Relaxed surfaces of B3Re2 (R-3m)

Miller indices refer to the conventional cell with roughly a = 2.9 Å, c = 19.6 Å. A slab's termination, or an adsorbate's site, needn't be the most stable one. Unless it was free, the lattice is the bulk crystal's, which may come from another functional.

A (10-11) slab (18 B and 12 Re atoms), relaxed in r2SCAN+rVV10:
30
Lattice="2.9295 0 0 -1.4648 6.506 0 0 0 28.4166" pbc="T T F"
Re 0 5.025 7.492
B 0 0.07 7.592
B 0 2.837 7.671
B 1.465 3.54 8.246
Re 1.465 1.36 8.527
Re 1.465 5.324 9.744
B 1.465 3.166 10.074
B 1.465 0.296 10.399
B 0 3.954 10.815
Re 0 1.792 11.091
Re 0 5.691 12.298
B 0 3.521 12.576
B 0 0.656 12.949
B 1.465 4.303 13.328
Re 1.465 2.133 13.606
Re 1.465 6.022 14.81
B 1.465 3.852 15.089
B 1.465 0.993 15.468
B 0 4.634 15.841
Re 0 2.464 16.118
Re 0 6.362 17.326
B 0 4.201 17.602
B 0 1.353 18.018
B 1.465 4.989 18.343
Re 1.465 2.831 18.672
Re 0 0.289 19.889
B 1.465 4.615 20.171
B 0 5.318 20.746
B 1.465 1.579 20.825
Re 0 3.13 20.924

A (10-14) slab (18 B and 12 Re atoms), relaxed in r2SCAN+rVV10 with the first 10 atoms held:
30
Lattice="2.9295 0 0 0 7.284 0 0 0 27.206" pbc="T T F"
Re 0 6.849 11.754
B 1.465 1.178 11.863
Re 0 2.791 11.972
B 0 4.916 12.767
B 1.465 5.902 13.205
Re 1.465 0.744 14.001
B 0 2.356 14.11
Re 1.465 3.969 14.219
B 1.465 6.095 15.014
B 0 7.08 15.452
B 1.465 6.139 6.963
Re 0 4.601 7.389
Re 0 0.222 7.659
B 0 2.497 8.172
B 1.465 3.453 8.617
Re 1.465 5.594 9.431
B 0 7.21 9.633
Re 1.465 1.609 9.706
B 1.465 3.706 10.505
B 0 4.707 10.948
Re 0 1.918 16.238
B 1.465 3.588 16.351
Re 0 5.189 16.532
B 0 0.008 17.256
B 1.465 0.988 17.669
Re 1.465 3.238 18.422
Re 1.465 6.309 18.667
B 0 4.779 18.856
B 1.465 1.218 19.453
B 0 1.977 19.527

A (01-12) slab (36 B and 24 Re atoms), relaxed in r2SCAN+rVV10:
60
Lattice="5.8591 0 0 0 6.6689 0 0 0 29.2446" pbc="T T F"
B 0 0.037 7.301
B 2.93 2.733 8.086
B 0 2.767 8.169
Re 1.476 1.098 8.451
Re 4.384 1.098 8.451
Re 0 5.042 8.564
Re 2.93 4.913 8.655
B 1.481 3.266 8.861
B 4.378 3.266 8.861
B 1.462 6.037 9.711
B 4.397 6.037 9.711
B 1.448 2.165 10.434
B 4.411 2.165 10.434
Re 0 0.479 10.884
Re 2.93 0.465 10.863
Re 1.484 4.264 10.979
Re 4.375 4.264 10.979
B 0 2.606 11.433
B 2.93 2.583 11.422
B 0 5.379 12.148
B 2.93 5.384 12.172
B 0 1.514 12.9
B 2.93 1.505 12.898
Re 1.463 6.506 13.344
Re 4.397 6.506 13.344
Re 2.93 3.622 13.45
Re 0 3.622 13.472
B 1.467 1.947 13.889
B 4.392 1.947 13.889
B 1.464 4.739 14.622
B 4.395 4.739 14.622
B 1.467 0.861 15.355
B 4.392 0.861 15.355
Re 0 5.855 15.773
Re 2.93 5.855 15.795
Re 1.463 2.971 15.901
Re 4.397 2.971 15.901
B 0 1.294 16.345
B 2.93 1.304 16.346
B 0 4.098 17.097
B 2.93 4.093 17.072
B 0 0.202 17.812
B 2.93 0.225 17.823
Re 1.484 5.213 18.266
Re 4.375 5.213 18.266
Re 0 2.329 18.361
Re 2.93 2.343 18.381
B 1.448 0.643 18.811
B 4.411 0.643 18.811
B 1.462 3.44 19.534
B 4.397 3.44 19.534
B 1.481 6.211 20.383
B 4.378 6.211 20.383
Re 2.93 4.564 20.589
Re 0 4.435 20.681
Re 1.476 1.71 20.793
Re 4.384 1.71 20.793
B 0 0.041 21.076
B 2.93 0.075 21.158
B 0 2.771 21.944

A (10-17) slab (18 B and 12 Re atoms), relaxed in r2SCAN+rVV10:
30
Lattice="2.9295 0 0 -1.4648 8.7554 0 0 0 24.4829" pbc="T T F"
B 0 0.121 7.314
B 1.465 4.007 7.516
Re 1.465 1.662 7.554
B 0 5.08 7.65
Re 0 7.394 7.896
Re 0 3.537 9.114
B 0 5.729 9.341
B 1.465 1.817 9.514
B 1.465 6.771 9.508
Re 0 0.212 9.698
Re 1.465 5.211 11.008
B 1.465 7.432 11.23
B 0 3.602 11.285
B 0 8.506 11.39
Re 1.465 2.022 11.61
Re 0 6.912 12.873
B 1.465 0.428 13.093
B 1.465 5.331 13.198
B 0 1.502 13.253
Re 0 3.723 13.475
Re 1.465 8.722 14.785
B 0 2.163 14.975
B 0 7.117 14.969
B 1.465 3.205 15.142
Re 1.465 5.397 15.369
Re 1.465 1.539 16.587
B 1.465 3.854 16.833
Re 0 7.272 16.929
B 0 4.926 16.967
B 0 0.058 17.169

A (10-14) slab (36 B and 24 Re atoms), relaxed in r2SCAN+rVV10:
60
Lattice="2.9295 0 0 0 14.5679 0 0 0 28.4391" pbc="T T F"
B 0 2.742 7.669
B 1.465 3.509 7.753
B 0 14.554 8.21
B 0 7.259 8.321
Re 1.465 5.693 8.561
Re 1.465 13.049 8.62
Re 1.465 1.484 8.767
Re 1.465 8.671 8.923
B 1.465 10.95 9.399
B 1.465 3.721 9.542
B 0 11.91 9.859
B 0 4.693 9.956
Re 0 6.784 10.683
Re 0 14.072 10.655
B 1.465 1.115 10.843
B 1.465 8.386 10.895
Re 0 10.071 10.934
Re 0 2.781 10.971
B 0 12.173 11.737
B 0 4.896 11.772
B 1.465 5.895 12.2
B 1.465 13.175 12.164
Re 1.465 0.741 12.988
Re 1.465 8.028 13.015
B 0 2.353 13.094
B 0 9.64 13.089
Re 1.465 3.969 13.225
Re 1.465 11.261 13.213
B 1.465 6.091 14.013
B 1.465 13.379 13.98
B 0 14.368 14.426
B 0 7.08 14.459
Re 0 1.922 15.214
Re 0 9.199 15.226
B 1.465 3.538 15.345
B 1.465 10.819 15.35
Re 0 12.431 15.425
Re 0 5.15 15.451
B 0 14.564 16.239
B 0 7.284 16.276
B 1.465 0.995 16.667
B 1.465 8.286 16.703
Re 1.465 3.11 17.468
Re 1.465 10.388 17.505
B 0 12.073 17.544
B 0 4.776 17.596
Re 1.465 6.387 17.785
Re 1.465 13.675 17.756
B 1.465 1.198 18.483
B 1.465 8.549 18.58
B 0 2.17 18.897
B 0 9.509 19.04
Re 0 11.788 19.516
Re 0 4.408 19.672
Re 0 7.41 19.819
Re 0 0.198 19.878
B 1.465 13.2 20.119
B 1.465 5.905 20.23
B 0 2.382 20.686
B 1.465 3.149 20.77
